Relaxed point defects in NdIO5 (C2/c)

Each is one defect in a periodic cell, named by the atoms that it adds and removes. Nearby atoms may have rearranged, and its site needn't be the most stable one. Unless it was free, the lattice is the bulk crystal's, which may come from another functional.

F in place of one O atom (FI10Nd10O49, charge -1), loosely relaxed in r2SCAN:
70
Lattice="3.291 6.5527 -6.9524 -4.5342 9.8291 -0.0112 5.7774 6.5527 6.9747" pbc="T T T"
O 2.446 7.009 -5.34
Nd 2.534 9.509 -5.165
O 0.072 13.048 -4.42
O 4.642 9.732 -4.264
O 1.825 11.28 -3.674
O 1.941 17.831 -3.652
O 1.732 4.539 -3.645
I 1.495 6.539 -3.542
I 1.611 13.114 -3.476
O 1.261 8.519 -3.434
O 1.411 14.965 -3.279
F 3.684 7.205 -2.78
O -1.366 9.868 -2.489
O 3.128 13.2 -2.489
O 0.572 12.589 -1.854
Nd 0.738 3.55 -1.754
Nd 0.813 10.048 -1.773
Nd 5.309 13.371 -1.752
O 5.207 15.873 -1.793
O 5.469 9.355 -1.695
Nd 0.985 16.665 -1.672
O 0.712 6.049 -1.628
O 2.937 9.9 -0.853
O 7.374 13.185 -0.85
O -1.766 13.145 -0.677
O -1.678 6.645 -0.581
O 2.916 16.403 -0.518
O 0.142 1.82 -0.274
O 0.042 14.952 -0.298
O 0.189 8.379 -0.154
O 4.696 11.668 -0.192
O 4.711 18.202 -0.2
I -0.078 13.105 -0.053
I 4.531 9.826 -0.004
I 0.018 6.528 0.069
I 4.624 16.369 0.064
O 4.36 7.987 0.195
O -0.178 11.273 0.215
O 4.286 21.075 0.154
O -0.172 4.695 0.31
O 4.49 14.522 0.27
O -2.932 9.7 0.624
O 1.62 13.088 0.578
O 6.328 16.321 0.626
O 1.666 6.457 0.825
O 6.123 9.742 0.842
Nd 3.74 6.286 1.742
Nd -0.914 9.559 1.69
O 3.641 10.321 1.714
Nd 3.596 12.825 1.687
O -0.72 13.623 1.76
Nd 3.685 19.395 1.775
O -0.679 7.076 1.875
O 4.005 16.857 1.894
O 1.399 16.278 2.485
O 1.206 9.713 2.64
O 5.656 12.908 2.681
O 3.03 7.976 3.266
O 3.095 14.503 3.296
I 2.811 9.82 3.456
I -1.576 13.116 3.486
I 2.906 16.351 3.493
O 2.628 11.667 3.644
O 2.735 5.132 3.677
O 2.69 18.183 3.686
O 4.412 9.92 4.285
O 0.043 13.246 4.27
O 1.892 15.84 5.098
Nd 2.126 13.362 5.267
I 5.703 6.54 6.904

F in place of one O atom (FI10Nd10O49, atomic moments summing to 0.9 μB), loosely relaxed in r2SCAN:
70
Lattice="3.291 6.5527 -6.9524 -4.5342 9.8291 -0.0112 5.7774 6.5527 6.9747" pbc="T T T"
O 2.494 7.035 -5.251
Nd 2.526 9.555 -5.203
O 0.069 13.051 -4.424
O 4.611 9.719 -4.262
O 1.803 11.267 -3.676
O 1.883 17.814 -3.651
O 1.848 4.654 -3.638
I 1.481 6.54 -3.562
I 1.609 13.112 -3.485
O 1.358 8.45 -3.361
O 1.428 14.963 -3.286
F 3.445 6.807 -2.616
O -1.335 9.884 -2.543
O 3.144 13.182 -2.53
O 0.581 12.608 -1.853
Nd 0.756 3.543 -1.753
O 5.239 15.876 -1.777
O 0.771 6.061 -1.709
O 5.402 9.329 -1.716
Nd 0.813 10.096 -1.734
Nd 5.316 13.366 -1.743
Nd 0.965 16.661 -1.672
O 2.917 9.886 -0.82
O 7.377 13.187 -0.773
O -1.644 6.644 -0.668
O -1.764 13.157 -0.678
O 2.908 16.422 -0.574
O 0.057 14.956 -0.27
O 0.135 1.834 -0.248
O 0.189 8.394 -0.176
O 4.679 11.666 -0.199
O 4.712 18.208 -0.2
I 0.024 6.55 0.038
I 4.528 9.827 0.003
I -0.08 13.114 -0.046
I 4.606 16.37 0.046
O -0.152 4.709 0.241
O 4.372 7.986 0.204
O -0.181 11.276 0.204
O 4.318 21.085 0.171
O 4.456 14.531 0.257
O 1.615 13.077 0.584
O -2.917 9.728 0.655
O 6.291 16.316 0.671
O 1.671 6.469 0.778
O 6.137 9.761 0.825
Nd 3.732 6.289 1.749
Nd -0.885 9.56 1.703
O 3.659 10.324 1.725
Nd 3.578 12.829 1.68
Nd 3.706 19.383 1.733
O -0.693 7.063 1.829
O -0.731 13.611 1.771
O 3.945 16.872 1.857
O 1.37 16.307 2.531
O 5.666 12.909 2.633
O 1.222 9.718 2.652
O 3.041 7.979 3.28
O 3.084 14.524 3.288
I 2.832 9.824 3.462
I -1.603 13.108 3.489
I 2.908 16.373 3.485
O 2.643 11.67 3.648
O 2.72 5.123 3.679
O 2.715 18.218 3.675
O 4.44 9.928 4.28
O 0.009 13.217 4.291
O 1.918 15.868 5.126
Nd 2.11 13.37 5.245
I 5.732 6.546 6.924

F in place of one O atom (FI20Nd20O99, charge +1), loosely relaxed in r2SCAN:
140
Lattice="-10.3116 3.2764 -6.9859 0 -13.1054 0 -12.3593 0 6.9301" pbc="T T T"
O -10.479 -5.129 -6.792
O -10.492 1.429 -6.797
O -11.132 -2.784 -5.251
Nd -11.13 -0.291 -5.276
O -11.13 -9.328 -5.169
Nd -11.093 -6.796 -5.231
O -13.684 -9.911 -4.329
O -9.037 -6.652 -4.257
O -13.581 -3.364 -4.299
O -9.059 -0.073 -4.301
O -7.232 -8.397 -3.68
O -11.784 -5.123 -3.691
O -7.25 -1.829 -3.694
O -11.727 1.487 -3.722
I -12.086 -9.832 -3.572
I -16.485 -6.557 -3.517
I -7.402 -6.548 -3.492
I -11.959 -3.273 -3.51
I -7.439 0.014 -3.503
O -16.654 -4.714 -3.318
O -7.588 -4.707 -3.298
O -12.135 -1.422 -3.331
O -16.702 1.845 -3.338
O -7.636 1.862 -3.3
O -12.084 -8.033 -3.249
F -10.299 -9.751 -2.723
O -14.855 -6.489 -2.733
O -5.777 -6.465 -2.71
O -10.336 -3.182 -2.724
O -14.883 0.111 -2.748
O -5.826 0.119 -2.688
O -12.698 -10.321 -1.808
Nd -17.322 -9.562 -1.786
O -17.315 -7.058 -1.787
O -8.214 -7.056 -1.75
O -12.788 -3.761 -1.77
Nd -17.324 -3.01 -1.783
Nd -8.249 -3.005 -1.764
O -17.321 -0.497 -1.784
O -8.284 -0.494 -1.778
Nd -12.814 0.252 -1.785
O -3.683 -10.33 -1.72
Nd -8.113 -9.547 -1.704
Nd -12.791 -6.252 -1.746
Nd -3.699 -6.279 -1.735
O -3.708 -3.77 -1.739
Nd -3.726 0.266 -1.746
O -15.192 -9.74 -0.878
O -6.114 -9.74 -0.771
O -19.762 -6.47 -0.831
O -10.684 -6.479 -0.837
O -1.614 -6.472 -0.789
O -15.237 -3.176 -0.818
O -6.167 -3.186 -0.799
O -19.765 0.101 -0.828
O -10.737 0.097 -0.839
O -1.644 0.093 -0.734
O -8.945 -11.246 -0.264
O -13.429 -7.972 -0.223
O -4.314 -7.993 -0.184
O -17.962 -4.708 -0.237
O -8.896 -4.709 -0.223
O -13.439 -1.414 -0.227
O -4.375 -1.426 -0.205
O -17.96 1.853 -0.237
I -22.662 -3.282 -0.059
I -9.117 0.012 -0.054
I -13.606 -9.812 -0.02
I -4.485 -9.831 0.022
I -18.137 -6.552 -0.046
I -9.069 -6.552 -0.026
I -13.614 -3.26 -0.03
I -4.543 -3.272 -0.008
I -18.14 0.008 -0.043
O -18.313 -8.398 0.15
O -13.767 1.448 0.141
O -4.692 -11.669 0.205
O -9.24 -8.404 0.153
O -13.789 -5.109 0.164
O -4.712 -5.116 0.189
O -18.318 -1.835 0.151
O -9.274 -1.828 0.159
O -11.972 -9.9 0.738
O -16.514 -6.643 0.743
O -21.041 -3.368 0.732
O -16.515 -0.076 0.743
O -7.489 -0.046 0.726
O -21.063 -9.92 0.757
O -2.872 -9.939 0.82
O -7.451 -6.645 0.776
O -11.99 -3.351 0.753
O -2.921 -3.345 0.794
Nd -18.953 -10.09 1.696
Nd -9.882 -10.086 1.715
O -14.446 -9.324 1.693
O -5.332 -9.327 1.737
Nd -14.435 -6.805 1.718
Nd -5.359 -6.814 1.732
O -18.963 -6.051 1.696
O -9.911 -6.054 1.699
Nd -18.954 -3.533 1.697
Nd -9.903 -3.539 1.703
O -14.432 -2.761 1.707
O -5.383 -2.772 1.722
Nd -14.435 -0.254 1.707
Nd -5.465 -0.275 1.683
O -18.961 0.517 1.701
O -9.917 0.516 1.69
O -16.88 -9.918 2.688
O -7.789 -9.914 2.657
O -12.346 -6.647 2.669
O -16.874 -3.356 2.666
O -7.823 -3.373 2.67
O -12.351 -0.083 2.67
O -15.071 -11.669 3.26
O -6.007 -11.678 3.264
O -10.539 -8.399 3.256
O -15.071 -5.111 3.258
O -6.008 -5.117 3.272
O -10.542 -1.836 3.25
I -10.718 -6.554 3.448
I -10.719 0.008 3.439
I -15.247 -9.826 3.457
I -15.25 -3.266 3.451
I -6.202 -3.276 3.46
O -10.897 -11.256 3.639
O -15.423 -7.984 3.646
O -10.896 -4.709 3.638
O -15.428 -1.421 3.643
O -13.613 -9.735 4.219
O -9.09 -6.462 4.225
O -13.625 -3.175 4.235
O -9.093 0.098 4.22
Nd -11.53 -9.566 5.19
O -11.53 -7.059 5.192
Nd -11.531 -3.015 5.179
O -11.542 -0.496 5.193
O -12.177 -4.711 6.732
O -12.186 -11.269 6.759
I -12.353 -0.009 6.917

Br in place of one O atom (BrI10Nd10O49, charge +1), loosely relaxed in r2SCAN:
70
Lattice="3.291 6.5527 -6.9524 -4.5342 9.8291 -0.0112 5.7774 6.5527 6.9747" pbc="T T T"
O 2.08 7.07 -5.394
Nd 2.569 9.552 -5.176
O 4.715 9.636 -4.427
O 0.062 12.995 -4.366
I 1.334 6.556 -3.588
O 1.87 11.253 -3.644
O 1.958 17.82 -3.563
I 1.636 13.089 -3.473
O 1.713 8.336 -3.167
O 1.484 14.966 -3.232
Br -0.833 15.678 -3.217
O -1.232 9.769 -2.692
O 3.204 13.213 -2.582
O 5.198 9.368 -1.821
O 0.642 12.618 -1.832
Nd 0.767 3.533 -1.741
O 0.932 6.061 -1.717
Nd 0.808 10.111 -1.719
Nd 5.334 13.363 -1.732
O 5.346 15.87 -1.712
Nd 1.156 16.809 -1.484
O 7.482 13.147 -1.004
O -1.585 6.632 -0.78
O 2.871 10.115 -0.707
O -1.706 13.28 -0.674
O 3.018 16.201 -0.592
O 0.09 1.85 -0.227
O 0.184 8.41 -0.17
O 0.178 15 -0.199
O 4.644 18.185 -0.217
O 4.858 11.66 -0.096
I 0.029 6.565 0.036
I 4.507 9.84 0.005
I 8.99 13.11 -0.026
I -0.03 13.154 -0.023
O 4.185 8.003 0.114
I 4.683 16.35 0.095
O -0.133 4.725 0.225
O -0.214 11.309 0.197
O 4.309 21.098 0.2
O 4.647 14.51 0.341
O 6.18 9.48 0.626
O 1.67 13.029 0.577
O 1.643 6.492 0.83
O 6.323 16.453 0.797
O -3.048 9.806 0.859
Nd -0.867 9.604 1.729
Nd 3.6 12.815 1.693
Nd 3.676 19.389 1.731
Nd 3.733 6.303 1.772
O -0.786 7.088 1.792
O 3.801 10.314 1.791
O -0.611 13.62 1.821
O 3.84 16.887 1.808
O 1.261 9.726 2.674
O 1.309 16.465 2.667
O 6.954 11.267 3.039
O 5.439 13.463 2.961
O 2.92 14.536 3.235
O 3.06 7.983 3.303
I 2.869 9.82 3.498
I -1.6 13.122 3.481
I 2.916 16.378 3.497
O 2.637 5.121 3.626
O 2.668 11.67 3.666
O 2.853 18.236 3.75
O 4.466 9.931 4.329
O -0.071 13.282 4.425
Nd 2.1 13.37 5.242
O 2.136 15.88 5.248

Br in place of one O atom (BrI10Nd10O49, charge -1), loosely relaxed in r2SCAN:
70
Lattice="3.291 6.5527 -6.9524 -4.5342 9.8291 -0.0112 5.7774 6.5527 6.9747" pbc="T T T"
O 2.559 7.083 -5.304
Nd 2.538 9.56 -5.211
O 0.254 13.108 -4.493
O 4.718 9.764 -4.439
I 1.26 6.624 -3.664
O 1.838 11.25 -3.666
O 1.841 17.774 -3.622
I 1.735 13.092 -3.45
I 1.681 19.635 -3.442
O 1.639 8.564 -3.257
O 1.75 14.954 -3.206
Br -1.061 15.014 -2.672
O -1.297 9.782 -2.597
O 3.222 13.016 -2.421
Nd 0.819 3.643 -1.782
O 0.361 6.122 -1.807
O 5.104 9.312 -1.846
O 0.59 12.608 -1.836
O 5.141 15.906 -1.806
Nd 0.853 10.085 -1.742
Nd 5.372 13.383 -1.679
Nd 0.996 16.658 -1.622
O 7.439 13.23 -0.79
O 2.86 9.994 -0.561
O 2.881 16.522 -0.562
O -1.781 6.729 -0.397
O -1.746 13.164 -0.429
O 0.209 1.894 -0.294
O 0.176 8.4 -0.175
O 4.811 11.636 -0.12
O 0.227 14.93 -0.074
O 4.737 18.236 -0.15
I 0.014 0.066 -0.039
I -0.019 6.555 0.023
I 4.556 9.797 0.03
I -0.009 13.078 0.035
I 4.577 16.402 0.061
O -0.185 4.718 0.236
O 4.305 7.953 0.187
O -0.149 11.244 0.24
O 4.339 14.565 0.208
O 4.369 21.149 0.207
O 1.729 6.423 0.531
O 6.269 9.555 0.553
O 1.709 12.954 0.568
O -2.846 9.786 0.656
O 6.265 16.261 0.665
Nd -0.825 9.533 1.721
Nd 3.605 12.776 1.706
Nd 3.69 6.257 1.768
Nd 3.697 19.538 1.817
O -0.436 7.023 1.929
O 3.95 10.273 1.881
O -0.505 13.558 1.935
O 3.909 16.928 1.854
O 5.541 13.67 2.477
O 1.356 9.863 2.565
O 1.325 16.467 2.595
O 6.715 11.214 2.935
O 2.932 14.537 3.245
O 2.975 7.961 3.282
I 2.891 9.817 3.519
I 2.904 16.398 3.488
O 2.739 5.107 3.715
O 2.797 11.682 3.732
O 2.832 18.257 3.747
O 4.408 9.776 4.488
O -0.108 13.119 4.518
O 1.967 15.888 5.144
Nd 2.099 13.398 5.284

Br in place of one O atom (BrI10Nd10O49, atomic moments summing to 0.9 μB), loosely relaxed in r2SCAN:
70
Lattice="3.291 6.5527 -6.9524 -4.5342 9.8291 -0.0112 5.7774 6.5527 6.9747" pbc="T T T"
O 2.111 7.064 -5.476
Nd 2.556 9.531 -5.184
O 0.177 13.112 -4.453
O 4.715 9.644 -4.419
O 1.796 11.234 -3.679
I 1.254 6.563 -3.601
O 1.967 17.814 -3.569
I 1.692 13.08 -3.455
O 1.605 8.441 -3.234
O 1.717 14.939 -3.168
Br -0.778 15.647 -3.179
O -1.229 9.726 -2.627
O 3.202 12.996 -2.463
O 0.55 12.625 -1.881
Nd 0.725 3.555 -1.755
O 5.191 9.365 -1.822
O 5.109 15.904 -1.815
O 0.784 6.067 -1.691
Nd 0.837 10.097 -1.711
Nd 5.348 13.379 -1.737
Nd 1.151 16.775 -1.516
O 7.498 13.166 -1.073
O -1.756 13.305 -0.653
O -1.639 6.637 -0.614
O 2.887 10.069 -0.632
O 2.92 16.25 -0.398
O 0.128 1.855 -0.253
O 0.179 8.405 -0.155
O 0.161 14.994 -0.196
O 4.631 18.204 -0.22
O 4.858 11.669 -0.1
I -0.068 13.144 -0.051
I 4.554 9.839 0.024
I 0.048 6.553 0.064
I 4.653 16.371 0.085
O 4.274 7.998 0.157
O -0.272 11.308 0.185
O 4.297 21.106 0.177
O -0.116 4.716 0.275
O 4.625 14.518 0.306
O 1.645 13.004 0.505
O 6.244 9.537 0.609
O 6.36 16.425 0.623
O 1.717 6.491 0.755
O -3.041 9.792 0.831
Nd 3.545 12.818 1.649
Nd -0.904 9.573 1.717
Nd 3.755 6.299 1.779
O 3.895 10.318 1.845
O -0.591 13.611 1.828
Nd 3.717 19.442 1.786
O -0.593 7.06 1.88
O 3.99 16.907 1.879
O 1.293 9.785 2.531
O 1.359 16.52 2.643
O 5.347 13.427 2.915
O 6.906 11.178 3.067
O 2.9 14.547 3.212
O 3.009 7.996 3.279
I 2.828 9.839 3.482
I -1.594 13.115 3.482
I 2.95 16.388 3.512
O 2.659 5.12 3.63
O 2.656 11.692 3.646
O 2.901 18.241 3.782
O -0.063 13.27 4.427
O 4.347 9.899 4.451
O 2.133 15.873 5.232
Nd 2.125 13.382 5.259
I 5.691 6.57 6.908

Hf in place of one Nd atom (HfI10Nd9O50, charge -1), loosely relaxed in r2SCAN:
70
Lattice="3.291 6.5527 -6.9524 -4.5342 9.8291 -0.0112 5.7774 6.5527 6.9747" pbc="T T T"
I 3.292 6.634 -6.92
O 2.558 7.199 -5.157
Hf 2.482 9.56 -5.215
O 4.439 9.695 -4.312
O -0.004 12.909 -4.171
O 1.902 11.17 -3.78
O 1.821 4.793 -3.717
O 1.757 17.789 -3.736
I 1.683 6.624 -3.48
I 6.094 9.808 -3.53
I 1.67 13.035 -3.51
O 1.624 8.519 -3.365
O 1.474 14.886 -3.296
O 3.337 13.14 -2.832
O 3.259 6.669 -2.613
O -1.343 9.936 -2.544
O 5.3 9.302 -1.791
Nd 0.805 10.064 -1.783
Nd 5.378 13.398 -1.758
Nd 0.794 3.564 -1.724
O 0.831 6.045 -1.708
O 0.992 12.533 -1.721
Nd 0.866 16.626 -1.747
O -1.552 13.15 -0.947
O -1.637 6.51 -0.832
O 2.872 9.894 -0.773
O 2.885 16.5 -0.779
O 7.432 13.299 -0.703
O 4.709 11.658 -0.252
O 0.125 8.344 -0.234
O 0.187 14.918 -0.228
O 4.653 18.432 -0.119
O 0.142 1.978 -0.046
I -0.036 6.497 0.002
I 4.517 9.829 -0.024
I 0.003 13.075 -0.028
I 4.547 16.391 0.009
O 4.341 14.405 0.111
O 4.353 7.98 0.183
O -0.175 11.239 0.17
O -0.173 4.628 0.314
O 4.338 21.196 0.297
O 6.162 9.733 0.727
O -2.868 9.837 0.717
O 1.572 6.456 0.83
O 1.576 13.011 0.858
O 6.604 16.103 0.995
O -0.951 13.58 1.64
Nd 3.714 6.273 1.72
O -0.934 7.037 1.677
Nd -0.802 9.535 1.718
O 3.744 10.371 1.705
Nd 3.731 12.887 1.724
Nd 3.684 19.396 1.761
O 3.716 16.883 1.903
O 1.298 9.719 2.579
O 1.234 16.282 2.709
O 5.819 13.167 2.751
O 3.129 7.986 3.201
O 3.057 14.556 3.333
I 2.907 9.834 3.433
I 2.86 16.404 3.522
O 2.634 5.097 3.615
O 2.683 11.676 3.648
O 2.639 18.253 3.743
O 4.561 9.964 4.185
O -0.086 13.181 4.171
O 2.119 9.334 5.08
Nd 1.98 13.367 5.237
O 1.956 15.925 5.238

Hf in place of one Nd atom (HfI10Nd9O50, charge -3), loosely relaxed in r2SCAN:
70
Lattice="3.291 6.5527 -6.9524 -4.5342 9.8291 -0.0112 5.7774 6.5527 6.9747" pbc="T T T"
Hf 2.482 9.561 -5.187
O 2.482 7.164 -5.097
O 0.008 13.039 -4.291
O 4.061 9.646 -4.222
O 1.733 11.189 -3.838
O 1.921 4.765 -3.667
O 1.852 17.656 -3.572
I 1.669 6.59 -3.451
I 1.647 13.041 -3.521
O 1.425 8.461 -3.37
I 1.676 19.638 -3.449
O 1.514 14.867 -3.205
O 3.288 13.024 -2.765
O -1.288 9.892 -2.688
O 3.223 6.746 -2.539
Nd 0.812 10.058 -1.78
O 0.856 12.502 -1.816
Nd 5.404 13.361 -1.757
O 0.814 6.005 -1.685
O 5.475 15.888 -1.695
Nd 0.888 16.639 -1.72
Nd 0.793 3.493 -1.626
O 5.405 9.31 -1.592
O -1.567 13.129 -0.931
O -1.599 6.682 -0.808
O 2.881 9.868 -0.785
O 3.012 16.527 -0.746
O 7.174 13.151 -0.447
O 0.23 14.907 -0.328
O 0.231 8.377 -0.192
O 4.67 11.63 -0.228
O 4.849 18.248 -0.176
I 0.034 13.078 -0.065
I 0.007 6.545 0.029
I 4.508 9.795 0.017
I 4.65 16.409 0.044
O -0.049 2.266 0.073
I 9.005 13.109 0.087
O 4.322 7.961 0.241
O -0.156 11.234 0.166
O 4.404 14.576 0.232
O 4.315 21.036 0.175
O -0.26 4.73 0.31
O 1.706 12.973 0.647
O 1.634 6.43 0.825
O 6.281 16.277 0.847
O 6.084 9.751 0.924
O -2.942 9.613 1.031
O -0.75 13.573 1.566
Nd 3.758 6.232 1.734
O -0.84 7.08 1.731
O 3.628 10.335 1.721
Nd 3.759 12.822 1.693
Nd 3.695 19.415 1.742
Nd -0.868 9.574 1.762
O 3.891 16.943 1.768
O 1.422 16.284 2.329
O 1.267 9.687 2.775
O 5.803 12.979 2.776
O 3.176 14.509 3.123
O 3.179 8.007 3.291
I 2.894 16.343 3.403
I 2.921 9.839 3.483
O 2.867 5.271 3.671
O 2.716 11.688 3.656
O 2.67 18.193 3.661
O 4.571 10 4.213
O 0.045 13.146 4.264
O 1.943 15.798 4.874
Nd 2.115 13.421 5.187

Hf in place of one Nd atom (HfI10Nd9O50, charge -2, atomic moments summing to 0.9 μB), loosely relaxed in r2SCAN:
70
Lattice="3.291 6.5527 -6.9524 -4.5342 9.8291 -0.0112 5.7774 6.5527 6.9747" pbc="T T T"
I 3.298 6.644 -6.907
O 2.529 7.2 -5.171
Hf 2.471 9.584 -5.201
O 4.434 9.688 -4.296
O -0.024 12.913 -4.176
O 1.914 11.149 -3.765
O 1.803 4.779 -3.717
O 1.77 17.793 -3.714
I 1.666 6.625 -3.484
I 6.091 9.814 -3.515
I 1.673 13.052 -3.501
O 1.618 8.54 -3.37
O 1.469 14.928 -3.302
O 3.362 13.184 -2.812
O 3.268 6.661 -2.631
O -1.314 9.964 -2.605
O 5.385 15.892 -1.87
O 5.288 9.307 -1.775
Nd 0.811 10.081 -1.779
Nd 0.797 3.577 -1.702
O 0.814 6.061 -1.708
O 0.984 12.566 -1.693
Nd 5.379 13.402 -1.75
Nd 0.837 16.623 -1.748
O -1.574 13.191 -0.925
O -1.661 6.524 -0.83
O 2.879 16.504 -0.799
O 2.866 9.907 -0.742
O 7.458 13.314 -0.747
O 0.115 8.374 -0.242
O 4.713 11.665 -0.241
O 0.197 14.945 -0.187
O 4.636 18.432 -0.128
O 0.163 1.99 -0.031
I -0.042 6.515 0.006
I 4.522 9.833 -0.008
I -0.001 13.081 -0.009
I 4.525 16.399 0.005
O 4.321 14.412 0.11
O 4.352 7.984 0.204
O -0.2 11.23 0.176
O -0.172 4.625 0.328
O 4.326 21.199 0.294
O 6.173 9.735 0.734
O 1.588 6.477 0.829
O -2.877 9.824 0.777
O 1.571 12.999 0.912
O 6.596 16.113 0.983
Nd 3.697 6.278 1.73
O -0.926 7.047 1.675
Nd -0.799 9.543 1.724
O 3.77 10.379 1.734
Nd 3.721 12.895 1.73
O -0.962 13.586 1.667
Nd 3.692 19.406 1.777
O 3.637 16.898 1.876
O 1.313 9.732 2.571
O 5.796 13.158 2.721
O 1.198 16.273 2.775
O 3.135 8 3.217
O 3.062 14.569 3.332
I 2.907 9.844 3.447
I 2.851 16.415 3.529
O 2.621 5.107 3.632
O 2.676 11.685 3.666
O 2.623 18.261 3.756
O 4.547 9.977 4.226
O -0.09 13.204 4.202
Nd 1.983 13.382 5.247
O 2.033 15.927 5.275

Hf in place of one Nd atom (HfI10Nd9O50, atomic moments summing to 0.9 μB), loosely relaxed in r2SCAN:
70
Lattice="3.291 6.5527 -6.9524 -4.5342 9.8291 -0.0112 5.7774 6.5527 6.9747" pbc="T T T"
O 2.525 7.214 -5.185
Hf 2.46 9.587 -5.234
O 4.381 9.689 -4.35
O -0.009 12.911 -4.183
O 1.889 11.165 -3.816
O 1.709 17.793 -3.75
O 1.844 4.8 -3.725
I 1.693 6.633 -3.486
I 6.053 9.803 -3.542
I 1.662 13.036 -3.516
O 1.614 8.544 -3.418
O 1.471 14.886 -3.292
O 3.322 13.126 -2.821
O 3.27 6.707 -2.626
O -1.336 9.922 -2.568
O 5.256 9.301 -1.812
Nd 0.808 10.059 -1.787
Nd 5.36 13.38 -1.755
O 5.469 15.881 -1.767
Nd 0.817 3.564 -1.727
O 0.839 6.044 -1.705
O 0.98 12.523 -1.733
Nd 0.911 16.618 -1.719
O -1.551 13.128 -0.936
O -1.642 6.525 -0.842
O 2.856 9.892 -0.755
O 2.972 16.5 -0.76
O 7.423 13.275 -0.718
O 0.127 8.346 -0.227
O 4.685 11.662 -0.232
O 0.176 14.914 -0.225
O 0.085 1.997 -0.051
O 4.8 18.32 -0.097
I -0.009 0.086 0.019
I -0.045 6.502 -0.002
I 4.505 9.823 -0.021
I 0.007 13.069 -0.025
I 4.632 16.385 0.051
O 4.354 7.976 0.185
O -0.152 11.234 0.184
O 4.435 14.467 0.195
O -0.209 4.622 0.308
O 4.356 21.185 0.276
O 6.168 9.736 0.695
O -2.881 9.868 0.703
O 1.557 6.433 0.833
O 1.588 13.027 0.851
O 6.487 16.19 0.94
O -0.966 13.578 1.649
Nd 3.7 6.274 1.721
O -0.936 7.04 1.678
Nd -0.804 9.536 1.719
O 3.732 10.35 1.726
Nd 3.728 12.861 1.752
Nd 3.691 19.401 1.754
O 3.787 16.877 1.865
O 1.28 9.715 2.679
O 1.265 16.296 2.658
O 5.819 13.163 2.765
O 3.119 7.977 3.25
O 3.045 14.545 3.334
I 2.918 9.828 3.467
I 2.869 16.401 3.506
O 2.581 5.086 3.6
O 2.698 11.675 3.672
O 2.671 18.256 3.7
O 4.576 9.96 4.197
O -0.128 13.175 4.183
Nd 1.972 13.377 5.212
O 1.952 15.941 5.213
